Relaxed structures: P63/mmc Ta2AlC(0001) on R-3m CaCN2(11-20)

11 cells of Ta2AlC(0001) on 3 of CaCN2(11-20), with [1-100] along [1-10-1]; the film is strained by +4.7% and +0.4% in the plane and −1.9% along its normal. The learned potential PET-MAD placed the film on the substrate, for up to three pairs of terminations. DFT then relaxed up to 6 Å on each side of the interface, with the rest of the substrate held and the rest of the film rigid, and the same atoms of each slab alone.

The interface (22 Al, 52 C, 30 Ca, 60 N and 44 Ta atoms), relaxed in r2SCAN+rVV10:
208
Lattice="5.3789 0 0 -2.1205 17.5159 0 0 0 44.8" pbc="T T F"
C 2.707 0.005 7.273
N 3.745 0.66 7.279
N 4.55 5.188 7.3
C 0.207 5.844 7.273
N 1.245 6.498 7.279
N 2.05 11.026 7.3
C 3.086 11.683 7.273
N -1.255 12.337 7.279
N -0.45 16.865 7.3
Ca 4.14 2.926 7.421
Ca 1.641 8.764 7.421
Ca -0.859 14.603 7.421
Ca 0.011 0.003 8.985
Ca 2.89 5.842 8.985
Ca 0.39 11.681 8.985
N 0.329 2.423 9.114
C 1.445 2.923 9.116
N 2.561 3.424 9.103
N 3.208 8.261 9.114
C -1.055 8.762 9.116
N 0.062 9.262 9.103
N 0.708 14.1 9.114
C 1.824 14.601 9.116
N 2.941 15.101 9.103
C 2.691 0.002 10.903
N 3.822 0.48 10.901
N 4.439 5.362 10.911
C 0.191 5.84 10.903
N 1.322 6.319 10.901
N 1.939 11.2 10.911
C 3.07 11.679 10.903
N -1.178 12.158 10.901
N -0.561 17.039 10.911
Ca 4.133 2.921 10.957
Ca 1.633 8.759 10.957
Ca -0.867 14.598 10.957
Ca 0 0 12.767
N 0.309 2.435 12.767
C 1.439 2.919 12.767
N 2.57 3.404 12.767
Ca 2.879 5.839 12.767
N 3.188 8.274 12.767
C -1.06 8.758 12.767
N 0.071 9.242 12.767
Ca 0.379 11.677 12.767
N 0.688 14.112 12.767
C 1.819 14.597 12.767
N 2.95 15.081 12.767
C 2.689 0 14.6
N 3.82 0.484 14.6
Ca 4.129 2.919 14.6
N 4.438 5.354 14.6
C 0.19 5.839 14.6
N 1.321 6.323 14.6
Ca 1.629 8.758 14.6
N 1.938 11.193 14.6
C 3.069 11.677 14.6
N -1.179 12.161 14.6
Ca -0.871 14.597 14.6
N -0.562 17.032 14.6
Ca 0 0 16.434
N 0.309 2.435 16.434
C 1.439 2.919 16.434
N 2.57 3.404 16.434
Ca 2.879 5.839 16.434
N 3.188 8.274 16.434
C -1.06 8.758 16.434
N 0.071 9.242 16.434
Ca 0.379 11.677 16.434
N 0.688 14.112 16.434
C 1.819 14.597 16.434
N 2.95 15.081 16.434
C 2.689 0 18.267
N 3.82 0.484 18.267
Ca 4.129 2.919 18.267
N 4.438 5.354 18.267
C 0.19 5.839 18.267
N 1.321 6.323 18.267
Ca 1.629 8.758 18.267
N 1.938 11.193 18.267
C 3.069 11.677 18.267
N -1.179 12.161 18.267
Ca -0.871 14.597 18.267
N -0.562 17.032 18.267
Ca 2.907 5.867 19.999
Ca 0.342 11.682 20.037
Ca -2.104 17.487 20.049
N 0.364 2.4 20.105
C 1.484 2.908 20.116
N 2.602 3.418 20.128
N 3.181 8.315 20.168
C -1.057 8.774 20.158
N 0.085 9.233 20.155
N 0.677 14.105 20.187
C 1.805 14.596 20.185
N 2.934 15.089 20.184
N 4.655 5.364 21.576
N -1.43 12.182 21.623
C 0.383 5.866 21.719
C 2.812 0.003 21.849
C 2.83 11.706 21.791
N -0.4 16.958 21.778
N 3.893 0.58 21.919
N 1.482 6.379 21.858
Ca 4.227 3.038 21.985
N 1.721 11.212 21.958
Ca 1.611 8.777 22.148
Ca -0.909 14.534 22.146
Ca 3.265 6.063 23.329
Ca 0.355 0.456 23.416
Ca -0.17 11.366 23.421
N 0.649 2.735 23.82
N 2.848 3.848 23.814
N -0.014 9.04 23.912
N 2.895 14.105 24.007
C 1.732 3.332 24.245
N 3.036 8.288 24.211
N 0.474 13.607 24.301
C 4.097 9.181 24.49
C 1.798 13.61 24.544
Ta 0.711 8.932 25.801
Ta 3.137 4.08 25.947
Ta 3.521 13.665 25.95
Ta 0.5 2.505 25.975
Ta 3.292 7.373 26.062
Ta 3.483 10.476 26.138
Ta 0.875 12.201 26.142
Ta 0.851 15.249 26.056
Ta 3.163 0.842 26.176
Ta 0.591 5.747 26.168
Ta -1.709 16.851 26.241
C -0.372 4.093 27.192
C -0.225 7.336 27.232
C -0.095 10.487 27.243
C 2.701 15.217 27.25
C 4.931 0.94 27.345
C 2.29 2.508 27.27
C 2.399 5.71 27.285
C 2.506 8.921 27.277
C 2.642 12.123 27.319
C -0.033 13.7 27.303
C 0.095 16.851 27.349
Ta 1.345 0.955 28.54
Ta 4.103 2.554 28.486
Ta 1.45 4.109 28.477
Ta 4.171 5.687 28.482
Ta 1.567 7.341 28.499
Ta -1.017 8.898 28.488
Ta 1.669 10.485 28.513
Ta -0.955 12.092 28.52
Ta 1.808 13.69 28.538
Ta -0.857 15.243 28.534
Ta 1.869 16.835 28.559
Al 3.174 0.964 30.707
Al 0.536 2.556 30.707
Al 3.278 4.148 30.707
Al 0.64 5.741 30.707
Al 3.381 7.333 30.707
Al 0.743 8.925 30.707
Al 3.485 10.518 30.707
Al 0.847 12.11 30.707
Al 3.588 13.702 30.707
Al 0.95 15.295 30.707
Al -1.687 16.887 30.707
Ta 1.37 0.949 32.901
Ta 4.111 2.542 32.901
Ta 1.473 4.134 32.901
Ta 4.214 5.726 32.901
Ta 1.577 7.319 32.901
Ta -1.061 8.911 32.901
Ta 1.68 10.503 32.901
Ta -0.958 12.096 32.901
Ta 1.783 13.688 32.901
Ta -0.854 15.28 32.901
Ta 1.887 16.873 32.901
C 4.953 0.945 34.13
C 2.316 2.537 34.13
C -0.322 4.13 34.13
C 2.419 5.722 34.13
C -0.219 7.314 34.13
C 2.522 8.906 34.13
C -0.115 10.499 34.13
C 2.626 12.091 34.13
C -0.012 13.684 34.13
C 2.729 15.276 34.13
C 0.092 16.868 34.13
Ta 3.154 0.938 35.349
Ta 0.516 2.53 35.349
Ta 3.257 4.122 35.349
Ta 0.619 5.715 35.349
Ta 3.361 7.307 35.349
Ta 0.723 8.899 35.349
Ta 3.464 10.492 35.349
Ta 0.826 12.084 35.349
Ta 3.567 13.677 35.349
Ta 0.93 15.269 35.349
Ta -1.708 16.861 35.349
Al 1.366 0.931 37.536
Al 4.107 2.523 37.536
Al 1.469 4.116 37.536
Al 4.211 5.708 37.536
Al 1.573 7.301 37.536
Al -1.065 8.893 37.536
Al 1.676 10.485 37.536
Al -0.961 12.078 37.536
Al 1.78 13.67 37.536
Al -0.858 15.262 37.536
Al 1.883 16.855 37.536

The strained slab of P63/mmc Ta2AlC(0001) alone (22 Al, 22 C and 44 Ta atoms), relaxed in r2SCAN+rVV10:
88
Lattice="5.3789 0 0 -2.1205 17.5159 0 0 0 25.6" pbc="T T F"
Ta 3.067 0.864 7.098
Ta 0.43 2.456 7.098
Ta 3.171 4.049 7.098
Ta 0.533 5.641 7.098
Ta 3.274 7.233 7.098
Ta 0.637 8.826 7.098
Ta 3.378 10.418 7.098
Ta 0.74 12.011 7.098
Ta 3.481 13.603 7.098
Ta 0.844 15.195 7.098
Ta -1.794 16.788 7.098
C 4.874 0.874 8.25
C 2.236 2.466 8.25
C -0.402 4.058 8.25
C 2.34 5.651 8.25
C -0.298 7.243 8.25
C 2.443 8.835 8.25
C -0.195 10.428 8.25
C 2.546 12.02 8.25
C -0.091 13.612 8.25
C 2.65 15.205 8.25
C 0.012 16.797 8.25
Ta 1.298 0.881 9.492
Ta 4.039 2.473 9.492
Ta 1.401 4.066 9.492
Ta 4.142 5.658 9.492
Ta 1.505 7.25 9.492
Ta 4.246 8.843 9.492
Ta 1.608 10.435 9.492
Ta -1.03 12.027 9.492
Ta 1.712 13.62 9.492
Ta -0.926 15.212 9.492
Ta 1.815 16.804 9.492
Al 3.104 0.9 11.7
Al 0.466 2.492 11.7
Al 3.207 4.085 11.7
Al 0.569 5.677 11.7
Al 3.311 7.269 11.7
Al 0.673 8.862 11.7
Al 3.414 10.454 11.7
Al 0.776 12.046 11.7
Al 3.517 13.639 11.7
Al 0.88 15.231 11.7
Al -1.758 16.823 11.7
Ta 1.299 0.886 13.894
Ta 4.04 2.478 13.894
Ta 1.403 4.07 13.894
Ta 4.144 5.663 13.894
Ta 1.506 7.255 13.894
Ta 4.247 8.847 13.894
Ta 1.61 10.44 13.894
Ta -1.028 12.032 13.894
Ta 1.713 13.624 13.894
Ta -0.925 15.217 13.894
Ta 1.816 16.809 13.894
C 4.883 0.881 15.123
C 2.245 2.473 15.123
C -0.393 4.066 15.123
C 2.348 5.658 15.123
C -0.289 7.25 15.123
C 2.452 8.843 15.123
C -0.186 10.435 15.123
C 2.555 12.027 15.123
C -0.082 13.62 15.123
C 2.659 15.212 15.123
C 0.021 16.805 15.123
Ta 3.083 0.874 16.342
Ta 0.445 2.466 16.342
Ta 3.187 4.059 16.342
Ta 0.549 5.651 16.342
Ta 3.29 7.244 16.342
Ta 0.652 8.836 16.342
Ta 3.393 10.428 16.342
Ta 0.756 12.021 16.342
Ta 3.497 13.613 16.342
Ta 0.859 15.205 16.342
Ta -1.779 16.798 16.342
Al 1.296 0.867 18.529
Al 4.037 2.46 18.529
Al 1.399 4.052 18.529
Al 4.14 5.644 18.529
Al 1.502 7.237 18.529
Al 4.244 8.829 18.529
Al 1.606 10.422 18.529
Al -1.032 12.014 18.529
Al 1.709 13.606 18.529
Al -0.928 15.199 18.529
Al 1.813 16.791 18.529

The interface (22 Al, 52 C, 30 Ca, 60 N and 44 Ta atoms), relaxed in r2SCAN+rVV10:
208
Lattice="5.3789 0 0 -2.1205 17.5159 0 0 0 44.8" pbc="T T F"
C 2.707 0.005 7.156
N 3.745 0.66 7.163
N 4.55 5.188 7.183
C 0.207 5.844 7.156
N 1.245 6.498 7.163
N 2.05 11.026 7.183
C 3.086 11.683 7.156
N -1.255 12.337 7.163
N -0.45 16.865 7.183
Ca 4.14 2.926 7.304
Ca 1.641 8.764 7.304
Ca -0.859 14.603 7.304
Ca 0.011 0.003 8.868
Ca 2.89 5.842 8.868
Ca 0.39 11.681 8.868
N 0.329 2.423 8.997
C 1.445 2.923 8.999
N 2.561 3.424 8.986
N 3.208 8.261 8.997
C -1.055 8.762 8.999
N 0.062 9.262 8.986
N 0.708 14.1 8.997
C 1.824 14.601 8.999
N 2.941 15.101 8.986
C 2.691 0.002 10.786
N 3.822 0.48 10.784
Ca 4.133 2.921 10.841
N 4.439 5.362 10.795
C 0.191 5.84 10.786
N 1.322 6.319 10.784
Ca 1.633 8.759 10.841
N 1.939 11.2 10.795
C 3.07 11.679 10.786
N -1.178 12.158 10.784
Ca -0.867 14.598 10.841
N -0.561 17.039 10.795
Ca 0 0 12.65
N 0.309 2.435 12.65
C 1.439 2.919 12.65
N 2.57 3.404 12.65
Ca 2.879 5.839 12.65
N 3.188 8.274 12.65
C -1.06 8.758 12.65
N 0.071 9.242 12.65
Ca 0.379 11.677 12.65
N 0.688 14.112 12.65
C 1.819 14.597 12.65
N 2.95 15.081 12.65
C 2.689 0 14.483
N 3.82 0.484 14.483
Ca 4.129 2.919 14.483
N 4.438 5.354 14.483
C 0.19 5.839 14.483
N 1.321 6.323 14.483
Ca 1.629 8.758 14.483
N 1.938 11.193 14.483
C 3.069 11.677 14.483
N -1.179 12.161 14.483
Ca -0.871 14.597 14.483
N -0.562 17.032 14.483
Ca 0 0 16.317
N 0.309 2.435 16.317
C 1.439 2.919 16.317
N 2.57 3.404 16.317
Ca 2.879 5.839 16.317
N 3.188 8.274 16.317
C -1.06 8.758 16.317
N 0.071 9.242 16.317
Ca 0.379 11.677 16.317
N 0.688 14.112 16.317
C 1.819 14.597 16.317
N 2.95 15.081 16.317
C 2.689 0 18.15
N 3.82 0.484 18.15
Ca 4.129 2.919 18.15
N 4.438 5.354 18.15
C 0.19 5.839 18.15
N 1.321 6.323 18.15
Ca 1.629 8.758 18.15
N 1.938 11.193 18.15
C 3.069 11.677 18.15
N -1.179 12.161 18.15
Ca -0.871 14.597 18.15
N -0.562 17.032 18.15
N 3.198 8.296 19.91
N 2.957 15.07 19.919
Ca 3.247 17.509 19.947
N 0.325 2.441 20.048
Ca 2.913 5.858 19.953
C -1.05 8.769 19.972
N 0.083 9.243 20.034
Ca 0.389 11.675 19.966
N 0.699 14.109 20.018
C 1.829 14.59 19.968
C 1.456 2.924 20.058
N 2.588 3.407 20.073
C 2.691 0.057 21.736
N 3.794 0.594 21.732
N 4.526 5.268 21.72
C 0.251 5.803 21.749
N -0.532 17.038 21.73
N 1.355 6.335 21.768
N 1.963 11.212 21.799
C 3.099 11.68 21.817
N -1.146 12.148 21.819
Ca 4.166 2.93 21.938
Ca 1.676 8.762 21.866
Ca -0.873 14.607 21.852
N 3.67 8.167 22.971
N 2.567 15.229 23.015
Ca 3.228 17.481 23.449
Ca 3.003 5.904 23.463
C 1.583 14.769 23.528
C -0.76 8.617 23.559
Ca 0.441 11.721 23.576
N 0.426 2.329 24.001
C 1.512 2.911 23.952
N 2.587 3.511 24.019
N 0.535 14.294 24.026
N 0.245 9.088 24.148
Al 2.909 0.268 26.043
Al 0.318 14.449 25.988
Al 0.027 2.08 26.081
Al 2.824 3.767 26.114
Al 0.247 5.487 26.053
Al 0.341 8.651 26.092
Al 2.925 6.937 26.247
Al 3.197 12.902 26.163
Al 3.332 16.454 26.236
Al 2.96 10.21 26.25
Al 0.412 11.66 26.416
Ta 3.661 2.066 28.229
Ta 1.021 3.685 28.227
Ta 0.951 0.494 28.306
Ta 3.769 5.267 28.324
Ta 1.114 6.886 28.349
Ta 3.879 8.46 28.335
Ta -1.285 14.758 28.288
Ta 1.452 16.354 28.316
Ta 1.23 10.025 28.413
Ta 1.364 13.201 28.386
Ta 3.969 11.594 28.48
C 4.508 0.466 29.494
C 1.881 2.08 29.49
C 4.611 3.638 29.491
C 1.963 5.244 29.518
C -0.355 16.383 29.517
C -0.678 6.834 29.56
C 2.092 8.422 29.593
C -0.556 9.999 29.634
C 2.17 11.607 29.642
C -0.442 13.211 29.604
C 2.314 14.796 29.561
Ta 0.075 2.052 30.736
Ta 2.81 3.628 30.74
Ta 2.724 0.469 30.753
Ta 0.179 5.214 30.762
Ta 2.918 6.804 30.788
Ta 0.277 8.395 30.814
Ta 3.019 9.988 30.839
Ta 0.388 11.609 30.844
Ta 3.131 13.225 30.826
Ta 0.494 14.812 30.788
Ta 3.243 16.395 30.759
Al 0.897 0.43 32.966
Al 3.638 2.023 32.966
Al 1.001 3.615 32.966
Al 3.742 5.207 32.966
Al 1.104 6.8 32.966
Al 3.845 8.392 32.966
Al 1.208 9.984 32.966
Al 3.949 11.577 32.966
Al 1.311 13.169 32.966
Al -1.327 14.761 32.966
Al 1.414 16.354 32.966
Ta 2.702 0.448 35.157
Ta 0.064 2.04 35.157
Ta 2.805 3.632 35.157
Ta 0.168 5.225 35.157
Ta 2.909 6.817 35.157
Ta 0.271 8.409 35.157
Ta 3.012 10.002 35.157
Ta 0.375 11.594 35.157
Ta 3.116 13.187 35.157
Ta 0.478 14.779 35.157
Ta 3.219 16.371 35.157
C 4.501 0.455 36.354
C 1.863 2.047 36.354
C 4.604 3.639 36.354
C 1.966 5.232 36.354
C -0.671 6.824 36.354
C 2.07 8.416 36.354
C -0.568 10.009 36.354
C 2.173 11.601 36.354
C -0.464 13.193 36.354
C 2.277 14.786 36.354
C -0.361 16.378 36.354
Ta 0.913 0.453 37.597
Ta 3.654 2.045 37.597
Ta 1.016 3.637 37.597
Ta 3.757 5.23 37.597
Ta 1.12 6.822 37.597
Ta 3.861 8.414 37.597
Ta 1.223 10.007 37.597
Ta 3.964 11.599 37.597
Ta 1.326 13.191 37.597
Ta -1.311 14.784 37.597
Ta 1.43 16.376 37.597

The strained slab of P63/mmc Ta2AlC(0001) alone (22 Al, 22 C and 44 Ta atoms), relaxed in r2SCAN+rVV10:
88
Lattice="5.3789 0 0 -2.1205 17.5159 0 0 0 25.6" pbc="T T F"
Al 2.797 0.495 7.091
Al 0.159 2.088 7.091
Al 2.9 3.678 7.09
Al 0.262 5.271 7.091
Al 3.003 6.864 7.091
Al 0.366 8.457 7.091
Al 3.107 10.049 7.091
Al 0.469 11.641 7.091
Al 3.21 13.234 7.091
Al 0.574 14.826 7.091
Al 3.313 16.418 7.091
Ta 0.985 0.482 9.276
Ta 3.726 2.075 9.276
Ta 1.089 3.667 9.276
Ta 3.83 5.259 9.276
Ta 1.192 6.852 9.276
Ta 3.933 8.444 9.276
Ta 1.295 10.036 9.276
Ta -1.343 11.629 9.276
Ta 1.399 13.221 9.276
Ta -1.239 14.813 9.276
Ta 1.502 16.406 9.276
C 4.567 0.473 10.499
C 1.93 2.065 10.499
C 4.671 3.658 10.499
C 2.033 5.25 10.499
C -0.605 6.842 10.499
C 2.136 8.435 10.499
C -0.501 10.027 10.499
C 2.24 11.619 10.499
C -0.398 13.212 10.499
C 2.343 14.804 10.499
C -0.294 16.396 10.499
Ta 2.773 0.467 11.729
Ta 0.135 2.059 11.729
Ta 2.876 3.652 11.729
Ta 0.239 5.244 11.729
Ta 2.98 6.836 11.729
Ta 0.342 8.429 11.729
Ta 3.083 10.021 11.729
Ta 0.446 11.613 11.729
Ta 3.187 13.206 11.729
Ta 0.549 14.798 11.729
Ta 3.29 16.39 11.729
Al 0.959 0.445 13.903
Al 3.7 2.038 13.903
Al 1.063 3.63 13.903
Al 3.804 5.222 13.903
Al 1.166 6.815 13.903
Al 3.907 8.407 13.903
Al 1.27 9.999 13.903
Al -1.368 11.592 13.903
Al 1.373 13.184 13.903
Al -1.265 14.776 13.903
Al 1.476 16.369 13.903
Ta 2.764 0.463 16.093
Ta 0.126 2.055 16.093
Ta 2.867 3.647 16.093
Ta 0.23 5.24 16.093
Ta 2.971 6.832 16.093
Ta 0.333 8.424 16.093
Ta 3.074 10.017 16.093
Ta 0.437 11.609 16.093
Ta 3.178 13.201 16.093
Ta 0.54 14.794 16.093
Ta 3.281 16.386 16.093
C 4.563 0.47 17.29
C 1.925 2.062 17.29
C 4.666 3.654 17.29
C 2.028 5.247 17.29
C -0.609 6.839 17.29
C 2.132 8.431 17.29
C -0.506 10.024 17.29
C 2.235 11.616 17.29
C -0.402 13.208 17.29
C 2.339 14.801 17.29
C -0.299 16.393 17.29
Ta 0.975 0.468 18.534
Ta 3.716 2.06 18.534
Ta 1.078 3.652 18.534
Ta 3.819 5.244 18.534
Ta 1.182 6.837 18.534
Ta 3.923 8.429 18.534
Ta 1.285 10.022 18.534
Ta -1.353 11.614 18.534
Ta 1.388 13.206 18.534
Ta -1.249 14.799 18.534
Ta 1.492 16.391 18.534
